Relaxed structures from a DFT study of these cases:
- H2O adsorbed on a full inhibitor layer of (diethylamino)trimethylsilane (bound by SiMe3(NEt2) + H* → SiC3H9* + C4H11N; 2.5 per nm²) on amorphous HfO2 with 6.7 OH per nm²
- the reaction C3H9OSi* + H2O → C3H10OSi + OH* at a full inhibitor layer of (diethylamino)trimethylsilane (bound by SiMe3(NEt2) + H* → SiC3H9* + C4H11N; 2.5 per nm²) on amorphous HfO2 with 6.7 OH per nm²
- the reaction C3H9Si* + H2O → C3H10OSi + H* at a full inhibitor layer of (diethylamino)trimethylsilane (bound by SiMe3(NEt2) + H* → SiC3H9* + C4H11N; 2.5 per nm²) on amorphous HfO2 with 6.7 OH per nm²

They can include metastable forms and reference structures, such as a clean host or a free molecule. Learned potentials proposed many of the starting structures, and made any amorphous part.

A slab (C9H38Hf28O63Si3), relaxed in r2SCAN+rVV10 with the first 49 atoms held:
141
Lattice="11.0452 0 0 -0.3012 10.8186 0 0 0 32.5" pbc="T T F"
H 3.936 6.808 6
O 4.147 7.473 6.655
H 0.503 1.544 7.021
H 2.618 3.776 7.005
O 1.034 0.885 7.479
O 1.971 3.436 7.627
H 6.892 8.544 7.691
O 1.544 9.102 7.869
O 9.528 8.735 8.066
Hf 3.057 7.979 8.209
H 4.377 10.627 8.22
O 2.018 6.307 8.3
O 4.565 9.685 8.312
O 6.901 8.257 8.61
Hf -0.088 9.996 8.559
O 10.165 4.413 8.75
Hf 2.333 1.742 8.914
O 4.261 1.958 8.916
Hf 1.026 4.792 8.981
H 6.879 6.044 8.958
O 9.872 0.572 9.287
O 6.962 5.309 9.578
O 7.571 2.533 9.751
Hf 8.725 8.243 9.782
O 1.72 0.124 9.932
Hf 5.617 9.168 10.042
O 1.548 3.061 10.13
Hf 8.717 4.309 10.109
O 3.958 7.954 10.117
Hf 5.618 2.347 10.356
O 9.403 6.454 10.389
O 10.53 9.066 10.431
O 5.564 0.263 10.567
Hf 8.797 1.012 10.78
O 7.66 9.826 10.836
O 0.983 5.385 10.872
O 5.046 4.194 10.951
O 6.887 7.56 10.973
O 9.74 2.813 11.216
Hf 6.206 5.764 11.69
O 1.466 8.172 11.661
Hf 0.733 10.249 11.7
Hf -0.152 6.857 11.828
Hf 0.517 3.438 11.92
O 7.726 4.499 11.956
O 4.279 2.079 12.061
O 6.846 1.814 12.203
Hf 3.387 7.977 12.179
O 5.192 9.052 12.168
O 9.963 0.181 12.263
O 4.173 6.122 12.345
O 0.994 1.493 12.351
Hf 5.176 0.303 12.642
O 10.287 5.045 12.596
O 2.786 10.194 12.567
Hf 4.037 3.957 12.808
O 9.404 8.103 12.799
Hf 7.379 8.693 12.754
O 2.069 4.002 13.155
O 6.739 6.89 13.468
O 6.709 10.462 13.494
Hf 7.489 3.145 13.582
O 5.807 4.31 13.587
O 0.44 9.914 13.734
O 0.385 6.883 13.921
Hf 10.778 1.069 13.994
O -0.067 3.163 14.206
O 2.995 8.109 14.245
O 8.85 1.74 14.311
O 4.497 0.022 14.555
Hf 10.237 5.159 14.581
O 8.295 4.695 14.83
Hf 10.138 8.611 14.753
Hf 2.249 10.081 14.758
O 6.485 1.886 14.941
O 3.863 2.805 14.857
H 5.759 4.871 14.923
O 7.932 8.761 14.862
O 1.543 1.243 15.084
Hf 1.862 3.344 15.111
O 3.212 5.237 15.132
Hf 7.888 0.151 15.169
Hf 7.448 6.661 15.373
Hf 1.898 6.828 15.383
O 9.608 10.534 15.397
O 9.483 6.842 15.623
O 0.76 5.044 15.818
O 5.857 5.306 15.849
Hf 4.843 1.454 15.932
O 0.987 8.645 15.871
O 3.376 0.003 16.683
O 6.644 0.214 16.848
Hf 4.182 4.86 16.892
O 6.783 7.467 17.046
O 2.536 3.457 17.169
O 2.93 6.595 17.215
H -0.035 1.68 17.258
H 2.74 0.16 17.386
H 10.368 3.332 17.44
O 5.102 2.953 17.451
H 6.141 6.991 17.59
H 5.996 3.038 17.8
C 10.942 2.542 17.93
H 8.351 8.8 17.937
H 3.037 7.132 18.004
H 7.632 4.077 18.086
H 9.1 10.406 18.129
Si 6.65 10.556 18.422
Si 1.584 3.119 18.493
O 5.016 5.655 18.548
H 5.062 8.648 18.51
C 8.321 9.732 18.502
H 8.246 5.644 18.565
H 10.371 2.218 18.807
C 7.727 4.755 18.94
H 4.286 10.184 18.909
H 0.952 5.453 18.96
C 5.191 9.586 19.048
H 7.85 1.958 19.094
H 1.969 0.754 19.213
H 3.462 1.706 19.32
C 7.099 1.267 19.486
C 2.381 1.734 19.475
C 1.44 4.659 19.529
H 8.569 9.507 19.544
H 6.157 1.805 19.592
H 8.382 4.275 19.672
Si 6.112 5.324 19.723
H 2.421 5.023 19.847
H 6.992 7.611 20.076
H 5.292 9.372 20.114
H 4.834 3.28 20.377
H 0.849 4.467 20.429
H 7.418 0.983 20.493
H 2.207 1.866 20.546
C 6.546 6.845 20.712
C 5.353 4.084 20.901
H 5.673 7.272 21.209
H 4.615 4.592 21.528
H 7.276 6.584 21.484
H 6.094 3.631 21.564

A slab (C9H40Hf28O64Si3), relaxed in r2SCAN+rVV10 with the first 49 atoms held:
144
Lattice="11.0452 0 0 -0.3012 10.8186 0 0 0 32.5" pbc="T T F"
H 3.936 6.808 6
O 4.147 7.473 6.655
H 0.503 1.544 7.021
H 2.618 3.776 7.005
O 1.034 0.885 7.479
O 1.971 3.436 7.627
H 6.892 8.544 7.691
O 1.544 9.102 7.869
O 9.528 8.735 8.066
Hf 3.057 7.979 8.209
H 4.377 10.627 8.22
O 2.018 6.307 8.3
O 4.565 9.685 8.312
O 6.901 8.257 8.61
Hf -0.088 9.996 8.559
O 10.165 4.413 8.75
Hf 2.333 1.742 8.914
O 4.261 1.958 8.916
Hf 1.026 4.792 8.981
H 6.879 6.044 8.958
O 9.872 0.572 9.287
O 6.962 5.309 9.578
O 7.571 2.533 9.751
Hf 8.725 8.243 9.782
O 1.72 0.124 9.932
Hf 5.617 9.168 10.042
O 1.548 3.061 10.13
Hf 8.717 4.309 10.109
O 3.958 7.954 10.117
Hf 5.618 2.347 10.356
O 9.403 6.454 10.389
O 10.53 9.066 10.431
O 5.564 0.263 10.567
Hf 8.797 1.012 10.78
O 7.66 9.826 10.836
O 0.983 5.385 10.872
O 5.046 4.194 10.951
O 6.887 7.56 10.973
O 9.74 2.813 11.216
Hf 6.206 5.764 11.69
O 1.466 8.172 11.661
Hf 0.733 10.249 11.7
Hf -0.152 6.857 11.828
Hf 0.517 3.438 11.92
O 7.726 4.499 11.956
O 4.279 2.079 12.061
O 6.846 1.814 12.203
Hf 3.387 7.977 12.179
O 5.192 9.052 12.168
O 9.964 0.182 12.265
O 0.996 1.491 12.348
O 4.172 6.124 12.35
Hf 5.189 0.312 12.638
O 10.285 5.044 12.595
O 2.782 10.194 12.563
Hf 4.038 3.952 12.815
O 9.397 8.104 12.8
Hf 7.371 8.684 12.758
O 2.067 4.016 13.155
O 6.739 6.886 13.477
O 6.713 10.459 13.496
Hf 7.475 3.152 13.589
O 5.802 4.32 13.605
O 0.442 9.901 13.736
O 0.381 6.884 13.917
Hf 10.779 1.066 13.992
O -0.063 3.155 14.2
O 2.988 8.113 14.241
O 8.85 1.748 14.315
O 4.492 0.047 14.531
Hf 10.234 5.153 14.579
Hf 10.126 8.607 14.745
Hf 2.267 10.096 14.742
O 3.851 2.78 14.822
O 8.287 4.698 14.847
O 6.473 1.881 14.93
O 7.922 8.752 14.879
H 5.72 4.913 14.971
O 1.557 1.229 15.065
Hf 1.871 3.333 15.108
O 3.216 5.226 15.15
Hf 7.888 0.163 15.166
Hf 7.457 6.662 15.399
Hf 1.912 6.795 15.353
O 9.606 10.529 15.389
O 9.494 6.838 15.617
O 0.756 5.03 15.809
Hf 4.832 1.458 15.938
O 5.825 5.361 15.884
O 0.976 8.633 15.901
O 3.124 10.776 16.667
O 6.675 0.262 16.859
Hf 4.158 4.9 16.957
H 10.461 2.888 17.226
O 2.551 3.463 17.164
O 2.887 6.642 17.205
O 6.914 7.398 17.152
H 0.25 1.321 17.318
O 5.122 2.993 17.4
H 1.292 8.897 17.531
H 2.706 10.507 17.498
H 6.014 3.118 17.743
H 6.328 6.909 17.741
C 0.029 2.242 17.864
H 2.791 7.247 17.954
H 8.347 8.905 18.023
H 9.214 10.464 18.039
O 1.74 9.037 18.41
Si 6.776 10.764 18.447
Si 1.583 3.083 18.47
C 8.417 9.881 18.51
H 5.185 8.908 18.617
H 10.461 1.976 18.732
H 0.597 5.327 18.685
O 4.88 5.549 18.69
H 7.898 2.282 18.784
H 1.037 9.043 19.066
H 2.467 0.889 19.22
C 5.387 9.802 19.211
H 4.471 10.397 19.247
C 7.27 1.582 19.345
C 1.149 4.662 19.354
H 6.304 2.053 19.538
C 2.52 1.917 19.587
H 8.699 9.72 19.555
H 3.573 2.199 19.651
H 2.043 5.193 19.687
H 7.024 7.501 19.866
H 7.602 5.862 20.127
H 0.531 4.465 20.235
H 3.638 7.923 20.178
H 5.62 9.495 20.233
H 7.751 1.429 20.315
Si 5.136 5.91 20.27
C 6.863 6.598 20.456
H 2.108 1.924 20.599
C 3.851 7.125 20.891
H 5.737 3.615 21.042
H 2.909 6.621 21.122
H 4.005 3.915 21.234
C 4.996 4.368 21.317
H 7.074 6.835 21.503
H 4.195 7.598 21.816
H 5.154 4.615 22.371

A slab (C9H40Hf28O64Si3), relaxed in r2SCAN+rVV10 with the first 49 atoms held:
144
Lattice="11.0452 0 0 -0.3012 10.8186 0 0 0 32.5" pbc="T T F"
H 3.936 6.808 6
O 4.147 7.473 6.655
H 0.503 1.544 7.021
H 2.618 3.776 7.005
O 1.034 0.885 7.479
O 1.971 3.436 7.627
H 6.892 8.544 7.691
O 1.544 9.102 7.869
O 9.528 8.735 8.066
Hf 3.057 7.979 8.209
H 4.377 10.627 8.22
O 2.018 6.307 8.3
O 4.565 9.685 8.312
O 6.901 8.257 8.61
Hf -0.088 9.996 8.559
O 10.165 4.413 8.75
Hf 2.333 1.742 8.914
O 4.261 1.958 8.916
Hf 1.026 4.792 8.981
H 6.879 6.044 8.958
O 9.872 0.572 9.287
O 6.962 5.309 9.578
O 7.571 2.533 9.751
Hf 8.725 8.243 9.782
O 1.72 0.124 9.932
Hf 5.617 9.168 10.042
O 1.548 3.061 10.13
Hf 8.717 4.309 10.109
O 3.958 7.954 10.117
Hf 5.618 2.347 10.356
O 9.403 6.454 10.389
O 10.53 9.066 10.431
O 5.564 0.263 10.567
Hf 8.797 1.012 10.78
O 7.66 9.826 10.836
O 0.983 5.385 10.872
O 5.046 4.194 10.951
O 6.887 7.56 10.973
O 9.74 2.813 11.216
Hf 6.206 5.764 11.69
O 1.466 8.172 11.661
Hf 0.733 10.249 11.7
Hf -0.152 6.857 11.828
Hf 0.517 3.438 11.92
O 7.726 4.499 11.956
O 4.279 2.079 12.061
O 6.846 1.814 12.203
Hf 3.387 7.977 12.179
O 5.192 9.052 12.168
O 9.964 0.182 12.265
O 0.996 1.492 12.348
O 4.172 6.124 12.349
Hf 5.19 0.312 12.638
O 10.285 5.045 12.595
O 2.782 10.195 12.563
Hf 4.039 3.95 12.817
O 9.397 8.104 12.8
Hf 7.371 8.684 12.758
O 2.067 4.018 13.156
O 6.74 6.886 13.477
O 6.713 10.459 13.496
Hf 7.474 3.152 13.589
O 5.802 4.32 13.606
O 0.442 9.901 13.736
O 0.381 6.884 13.917
Hf 10.779 1.066 13.992
O -0.063 3.155 14.2
O 2.987 8.112 14.241
O 8.849 1.748 14.316
O 4.492 0.047 14.531
Hf 10.234 5.153 14.579
Hf 10.126 8.607 14.745
Hf 2.267 10.096 14.741
O 3.85 2.779 14.819
O 8.287 4.699 14.846
O 6.472 1.881 14.93
O 7.921 8.751 14.88
H 5.718 4.913 14.976
O 1.556 1.229 15.065
Hf 1.871 3.334 15.107
Hf 7.888 0.164 15.167
O 3.216 5.226 15.152
Hf 7.458 6.662 15.399
Hf 1.912 6.795 15.353
O 9.605 10.529 15.389
O 9.494 6.838 15.617
O 0.756 5.031 15.809
Hf 4.831 1.458 15.937
O 5.824 5.362 15.888
O 0.976 8.633 15.9
O 3.123 10.774 16.666
O 6.672 0.264 16.859
Hf 4.156 4.902 16.961
H 10.472 2.878 17.206
O 2.551 3.464 17.164
O 2.887 6.644 17.206
O 6.92 7.396 17.155
H 0.251 1.31 17.333
O 5.12 2.994 17.399
H 1.288 8.904 17.528
H 2.703 10.502 17.495
H 6.01 3.116 17.744
H 6.338 6.905 17.747
C 0.029 2.241 17.862
H 2.789 7.246 17.956
H 8.345 8.909 18.027
H 9.208 10.471 18.042
O 1.733 9.049 18.407
Si 6.769 10.764 18.448
Si 1.581 3.087 18.469
C 8.412 9.885 18.512
H 5.186 8.901 18.613
H 10.45 1.994 18.727
H 0.574 5.324 18.686
O 4.873 5.548 18.699
H 7.881 2.286 18.795
H 1.028 9.062 19.06
H 2.523 0.911 19.193
C 5.382 9.796 19.207
H 4.463 10.387 19.239
C 1.143 4.667 19.349
C 7.254 1.58 19.351
H 6.285 2.046 19.543
C 2.521 1.929 19.589
H 8.694 9.726 19.558
H 3.56 2.25 19.697
H 2.039 5.207 19.662
H 7.01 7.503 19.873
H 0.545 4.47 20.242
H 7.58 5.867 20.182
H 3.613 7.936 20.151
H 5.612 9.49 20.23
H 7.733 1.425 20.322
Si 5.111 5.924 20.277
C 6.836 6.612 20.479
H 2.075 1.891 20.586
C 3.819 7.145 20.874
H 5.682 3.624 21.06
H 2.876 6.643 21.101
H 3.959 3.956 21.276
C 4.958 4.393 21.339
H 7.026 6.872 21.524
H 4.154 7.628 21.797
H 5.137 4.647 22.388

A slab (C9H38Hf28O63Si3), relaxed in r2SCAN+rVV10 with the first 49 atoms held:
141
Lattice="11.0452 0 0 -0.3012 10.8186 0 0 0 32.5" pbc="T T F"
H 3.936 6.808 6
O 4.147 7.473 6.655
H 0.503 1.544 7.021
H 2.618 3.776 7.005
O 1.034 0.885 7.479
O 1.971 3.436 7.627
H 6.892 8.544 7.691
O 1.544 9.102 7.869
O 9.528 8.735 8.066
Hf 3.057 7.979 8.209
H 4.377 10.627 8.22
O 2.018 6.307 8.3
O 4.565 9.685 8.312
O 6.901 8.257 8.61
Hf -0.088 9.996 8.559
O 10.165 4.413 8.75
Hf 2.333 1.742 8.914
O 4.261 1.958 8.916
Hf 1.026 4.792 8.981
H 6.879 6.044 8.958
O 9.872 0.572 9.287
O 6.962 5.309 9.578
O 7.571 2.533 9.751
Hf 8.725 8.243 9.782
O 1.72 0.124 9.932
Hf 5.617 9.168 10.042
O 1.548 3.061 10.13
Hf 8.717 4.309 10.109
O 3.958 7.954 10.117
Hf 5.618 2.347 10.356
O 9.403 6.454 10.389
O 10.53 9.066 10.431
O 5.564 0.263 10.567
Hf 8.797 1.012 10.78
O 7.66 9.826 10.836
O 0.983 5.385 10.872
O 5.046 4.194 10.951
O 6.887 7.56 10.973
O 9.74 2.813 11.216
Hf 6.206 5.764 11.69
O 1.466 8.172 11.661
Hf 0.733 10.249 11.7
Hf -0.152 6.857 11.828
Hf 0.517 3.438 11.92
O 7.726 4.499 11.956
O 4.279 2.079 12.061
O 6.846 1.814 12.203
Hf 3.387 7.977 12.179
O 5.192 9.052 12.168
O 9.964 0.182 12.263
O 4.173 6.123 12.346
O 0.994 1.493 12.352
Hf 5.176 0.304 12.642
O 10.287 5.045 12.596
O 2.785 10.194 12.568
Hf 4.037 3.957 12.808
O 9.404 8.103 12.799
Hf 7.38 8.693 12.754
O 2.068 4.003 13.154
O 6.739 6.891 13.469
O 6.709 10.463 13.494
Hf 7.488 3.145 13.582
O 5.808 4.31 13.588
O 0.44 9.914 13.734
O 0.385 6.883 13.921
Hf 10.778 1.069 13.995
O -0.066 3.163 14.207
O 2.995 8.108 14.245
O 8.85 1.74 14.311
O 4.497 0.021 14.554
Hf 10.237 5.159 14.581
O 8.295 4.695 14.83
Hf 10.138 8.611 14.754
Hf 2.249 10.081 14.757
O 6.485 1.885 14.94
O 3.863 2.803 14.854
H 5.759 4.87 14.925
O 7.932 8.761 14.863
O 1.544 1.242 15.083
Hf 1.863 3.345 15.111
O 3.212 5.235 15.133
Hf 7.888 0.151 15.169
Hf 7.448 6.661 15.374
Hf 1.898 6.827 15.382
O 9.609 10.533 15.398
O 9.483 6.842 15.623
O 0.76 5.044 15.818
Hf 4.843 1.454 15.931
O 5.857 5.306 15.851
O 0.987 8.644 15.871
O 3.377 0.002 16.682
O 6.644 0.214 16.848
Hf 4.182 4.86 16.894
O 6.783 7.467 17.047
H -0.025 1.665 17.247
O 2.538 3.456 17.169
O 2.928 6.595 17.215
H 2.742 0.157 17.387
O 5.104 2.955 17.449
H 10.368 3.314 17.423
H 6.14 6.994 17.593
H 6.001 3.039 17.793
C 10.944 2.528 17.917
H 8.344 8.798 17.943
H 3.034 7.132 18.003
H 7.633 4.09 18.1
H 9.104 10.399 18.129
Si 6.653 10.564 18.423
Si 1.58 3.115 18.488
H 5.061 8.66 18.527
C 8.32 9.732 18.504
O 5.012 5.654 18.551
H 8.239 5.66 18.58
H 10.372 2.203 18.792
H 0.944 5.45 18.943
H 4.289 10.2 18.92
C 7.725 4.768 18.954
H 7.858 1.967 19.075
C 5.193 9.602 19.059
H 1.976 0.754 19.218
H 3.462 1.715 19.327
C 7.11 1.279 19.478
C 2.381 1.738 19.478
C 1.421 4.656 19.52
H 8.566 9.509 19.547
H 6.168 1.817 19.588
H 8.382 4.291 19.686
Si 6.104 5.328 19.732
H 2.397 5.018 19.856
H 6.98 7.616 20.096
H 5.297 9.394 20.125
H 4.839 3.272 20.378
H 0.814 4.465 20.409
H 7.438 1.002 20.485
H 2.202 1.872 20.548
C 6.522 6.85 20.724
C 5.344 4.083 20.905
H 5.64 7.279 21.204
H 4.594 4.586 21.522
H 7.236 6.591 21.511
H 6.082 3.64 21.578

A slab (C6H30Hf28O63Si2), relaxed in r2SCAN+rVV10 with the first 49 atoms held:
129
Lattice="11.0452 0 0 -0.3012 10.8186 0 0 0 32.5" pbc="T T F"
H 3.936 6.808 6
O 4.147 7.473 6.655
H 0.503 1.544 7.021
H 2.618 3.776 7.005
O 1.034 0.885 7.479
O 1.971 3.436 7.627
H 6.892 8.544 7.691
O 1.544 9.102 7.869
O 9.528 8.735 8.066
Hf 3.057 7.979 8.209
H 4.377 10.627 8.22
O 2.018 6.307 8.3
O 4.565 9.685 8.312
O 6.901 8.257 8.61
Hf -0.088 9.996 8.559
O 10.165 4.413 8.75
Hf 2.333 1.742 8.914
O 4.261 1.958 8.916
Hf 1.026 4.792 8.981
H 6.879 6.044 8.958
O 9.872 0.572 9.287
O 6.962 5.309 9.578
O 7.571 2.533 9.751
Hf 8.725 8.243 9.782
O 1.72 0.124 9.932
Hf 5.617 9.168 10.042
O 1.548 3.061 10.13
Hf 8.717 4.309 10.109
O 3.958 7.954 10.117
Hf 5.618 2.347 10.356
O 9.403 6.454 10.389
O 10.53 9.066 10.431
O 5.564 0.263 10.567
Hf 8.797 1.012 10.78
O 7.66 9.826 10.836
O 0.983 5.385 10.872
O 5.046 4.194 10.951
O 6.887 7.56 10.973
O 9.74 2.813 11.216
Hf 6.206 5.764 11.69
O 1.466 8.172 11.661
Hf 0.733 10.249 11.7
Hf -0.152 6.857 11.828
Hf 0.517 3.438 11.92
O 7.726 4.499 11.956
O 4.279 2.079 12.061
O 6.846 1.814 12.203
Hf 3.387 7.977 12.179
O 5.192 9.052 12.168
O 9.967 0.185 12.261
O 4.168 6.122 12.344
O 0.996 1.493 12.352
Hf 5.182 0.305 12.644
O 10.281 5.042 12.586
O 2.786 10.198 12.57
Hf 4.034 3.958 12.804
O 9.399 8.109 12.815
Hf 7.372 8.669 12.766
O 2.066 4.002 13.153
O 6.747 6.873 13.469
O 6.719 10.452 13.497
Hf 7.481 3.15 13.582
O 5.802 4.31 13.588
O 0.44 9.916 13.732
O 0.4 6.874 13.899
Hf 10.774 1.069 13.991
O -0.067 3.159 14.2
O 3.001 8.114 14.243
O 8.847 1.745 14.316
O 4.498 0.023 14.557
Hf 10.243 5.155 14.57
O 8.296 4.704 14.838
Hf 10.143 8.617 14.757
Hf 2.251 10.09 14.751
O 6.484 1.873 14.93
O 3.861 2.81 14.862
H 5.713 4.964 14.89
O 7.898 8.734 14.915
O 1.544 1.238 15.081
Hf 1.861 3.347 15.111
O 3.192 5.235 15.125
Hf 7.875 0.158 15.171
Hf 7.496 6.647 15.413
Hf 1.895 6.826 15.359
O 9.593 10.528 15.386
O 9.531 6.839 15.601
O 0.752 5.038 15.815
O 5.81 5.404 15.812
Hf 4.843 1.463 15.936
O 0.984 8.647 15.862
O 3.369 0.013 16.696
O 6.591 0.191 16.837
Hf 4.18 4.872 16.884
O 2.522 3.492 17.168
O 2.941 6.637 17.188
H 10.474 2.855 17.288
O 7.12 7.149 17.281
H 2.691 0.203 17.351
O 5.116 2.98 17.404
H 0.286 1.317 17.459
H 6.533 6.613 17.83
C 0.051 2.259 17.964
H 5.857 3.062 18.01
H 2.939 7.216 17.952
H 5.147 8.486 18.006
H 8.391 8.909 17.964
H 9.001 10.57 18.2
Si 6.528 10.472 18.401
Si 1.577 3.197 18.504
C 8.268 9.83 18.537
H 0.545 5.438 18.608
O 4.952 5.497 18.616
H 10.484 2.026 18.841
C 5.223 9.206 18.822
H 4.251 9.683 18.968
H 4.793 6.27 19.159
H 2.936 1.241 19.285
H 7.34 1.92 19.308
C 1.089 4.802 19.31
C 6.649 1.111 19.565
H 5.633 1.511 19.587
H 8.499 9.596 19.581
C 2.585 2.186 19.707
H 1.968 5.349 19.661
H 5.494 8.674 19.738
H 3.469 2.752 20.014
H 0.447 4.619 20.176
H 6.893 0.798 20.584
H 2.009 1.954 20.606

A slab (C9H40Hf28O64Si3), relaxed in r2SCAN+rVV10 with the first 49 atoms held:
144
Lattice="11.0452 0 0 -0.3012 10.8186 0 0 0 32.5" pbc="T T F"
H 3.936 6.808 6
O 4.147 7.473 6.655
H 0.503 1.544 7.021
H 2.618 3.776 7.005
O 1.034 0.885 7.479
O 1.971 3.436 7.627
H 6.892 8.544 7.691
O 1.544 9.102 7.869
O 9.528 8.735 8.066
Hf 3.057 7.979 8.209
H 4.377 10.627 8.22
O 2.018 6.307 8.3
O 4.565 9.685 8.312
O 6.901 8.257 8.61
Hf -0.088 9.996 8.559
O 10.165 4.413 8.75
Hf 2.333 1.742 8.914
O 4.261 1.958 8.916
Hf 1.026 4.792 8.981
H 6.879 6.044 8.958
O 9.872 0.572 9.287
O 6.962 5.309 9.578
O 7.571 2.533 9.751
Hf 8.725 8.243 9.782
O 1.72 0.124 9.932
Hf 5.617 9.168 10.042
O 1.548 3.061 10.13
Hf 8.717 4.309 10.109
O 3.958 7.954 10.117
Hf 5.618 2.347 10.356
O 9.403 6.454 10.389
O 10.53 9.066 10.431
O 5.564 0.263 10.567
Hf 8.797 1.012 10.78
O 7.66 9.826 10.836
O 0.983 5.385 10.872
O 5.046 4.194 10.951
O 6.887 7.56 10.973
O 9.74 2.813 11.216
Hf 6.206 5.764 11.69
O 1.466 8.172 11.661
Hf 0.733 10.249 11.7
Hf -0.152 6.857 11.828
Hf 0.517 3.438 11.92
O 7.726 4.499 11.956
O 4.279 2.079 12.061
O 6.846 1.814 12.203
Hf 3.387 7.977 12.179
O 5.192 9.052 12.168
O 9.962 0.18 12.266
O 0.993 1.491 12.349
O 4.172 6.123 12.349
Hf 5.185 0.31 12.636
O 10.29 5.045 12.6
O 2.783 10.194 12.561
Hf 4.038 3.953 12.814
O 9.4 8.102 12.792
Hf 7.375 8.696 12.752
O 2.068 4.006 13.16
O 6.738 6.893 13.471
O 6.704 10.463 13.5
Hf 7.482 3.146 13.591
O 5.806 4.314 13.593
O 0.442 9.904 13.738
O 0.376 6.89 13.924
Hf 10.78 1.067 13.995
O -0.065 3.157 14.208
O 2.988 8.117 14.241
O 8.85 1.739 14.309
O 4.484 0.067 14.528
Hf 10.233 5.155 14.584
Hf 10.125 8.606 14.743
Hf 2.266 10.099 14.745
O 8.291 4.692 14.835
O 3.86 2.795 14.853
H 5.75 4.872 14.948
O 7.939 8.764 14.854
O 6.485 1.89 14.957
O 1.556 1.236 15.071
Hf 1.871 3.334 15.117
O 3.228 5.24 15.136
Hf 7.891 0.156 15.172
Hf 7.436 6.667 15.376
Hf 1.914 6.801 15.361
O 9.612 10.532 15.4
O 9.474 6.841 15.627
O 0.763 5.039 15.81
O 5.853 5.315 15.866
O 0.977 8.633 15.902
Hf 4.84 1.452 15.952
O 3.121 10.77 16.665
O 6.665 0.224 16.856
Hf 4.175 4.894 16.928
O 6.745 7.521 17.015
O 2.551 3.477 17.172
O 2.9 6.624 17.209
H 0.093 1.555 17.282
O 5.115 2.983 17.442
H 10.397 3.174 17.373
H 1.276 8.901 17.534
H 2.699 10.501 17.495
H 6.101 7.073 17.578
H 6.026 3.086 17.74
C -0.043 2.439 17.912
H 2.843 7.221 17.966
H 8.326 8.778 17.966
H 7.662 4.181 18.055
H 9.151 10.357 18.076
O 1.713 9.051 18.416
Si 6.719 10.626 18.437
Si 1.595 3.127 18.495
H 8.273 5.75 18.54
C 8.357 9.73 18.497
O 5.028 5.675 18.566
H 5.011 8.823 18.645
H 10.426 2.125 18.789
H 8.037 2.018 18.925
C 7.769 4.852 18.913
H 0.828 5.442 18.853
H 1 9.085 19.059
H 4.377 10.405 19.102
H 2.239 0.824 19.167
C 5.251 9.751 19.164
C 7.292 1.381 19.407
C 2.45 1.832 19.533
H 3.533 1.972 19.522
H 6.379 1.96 19.544
C 1.339 4.696 19.466
H 8.62 9.536 19.542
H 8.439 4.369 19.627
Si 6.155 5.387 19.724
H 2.288 5.126 19.8
H 6.983 7.698 20.046
H 5.412 9.529 20.22
H 7.67 1.143 20.406
H 5.007 3.281 20.433
H 0.731 4.506 20.354
H 2.119 1.879 20.574
C 6.559 6.928 20.692
C 5.46 4.139 20.93
H 5.678 7.34 21.187
H 4.679 4.618 21.527
H 7.298 6.693 21.464
H 6.221 3.764 21.62
